Relaxed surfaces of Ca2TiO4 (I4/mmm)

Miller indices refer to the conventional cell with roughly a = 3.8 Å, c = 11.9 Å. A slab's termination, or an adsorbate's site, needn't be the most stable one. Unless it was free, the lattice is the bulk crystal's, which may come from another functional.

A (001) slab with TiO2 beyond the crystal's formula (4 Ca, 10 O and 3 Ti atoms), relaxed in r2SCAN+rVV10:
17
Lattice="3.8055 0 0 0 3.8055 0 0 0 26.8753" pbc="T T F"
O 1.903 0 7.573
O 0 1.903 7.573
Ti 0 0 7.698
Ca 1.903 1.903 9.142
O 0 0 9.52
O 1.903 1.903 11.465
Ca 0 0 11.735
O 1.903 0 13.438
O 0 1.903 13.438
Ti 1.903 1.903 13.438
Ca 0 0 15.141
O 1.903 1.903 15.41
O 0 0 17.355
Ca 1.903 1.903 17.733
Ti 0 0 19.178
O 1.903 0 19.302
O 0 1.903 19.302

A (001) slab (4 Ca, 8 O and 2 Ti atoms), relaxed in r2SCAN+rVV10:
14
Lattice="3.8055 0 0 0 3.8055 0 0 0 24.8816" pbc="T T F"
O 0 0 7.505
Ca 1.903 1.903 7.787
Ti 0 0 9.427
O 1.903 0 9.447
O 0 1.903 9.447
Ca 1.903 1.903 11.229
O 0 0 11.432
O 1.903 1.903 13.45
Ca 0 0 13.652
O 1.903 0 15.435
O 0 1.903 15.435
Ti 1.903 1.903 15.455
Ca 0 0 17.095
O 1.903 1.903 17.377

A (001) slab with Ca2O2 beyond the crystal's formula (6 Ca, 10 O and 2 Ti atoms), relaxed in r2SCAN+rVV10:
18
Lattice="3.8055 0 0 0 3.8055 0 0 0 29.3377" pbc="T T F"
Ca 0.296 0 7.605
O 1.642 1.903 7.687
O 3.754 0 9.742
Ca 1.975 1.903 9.926
Ti 0.022 0 11.718
O 1.904 0 11.705
O 0.009 1.903 11.709
Ca 1.928 1.903 13.428
O 3.784 0 13.674
O 1.924 1.903 15.663
Ca 3.78 0 15.909
O 1.894 0 17.629
Ti 1.881 1.903 17.62
O 3.804 1.903 17.633
Ca 3.733 0 19.412
O 1.954 1.903 19.595
O 0.26 0 21.651
Ca 1.607 1.903 21.733
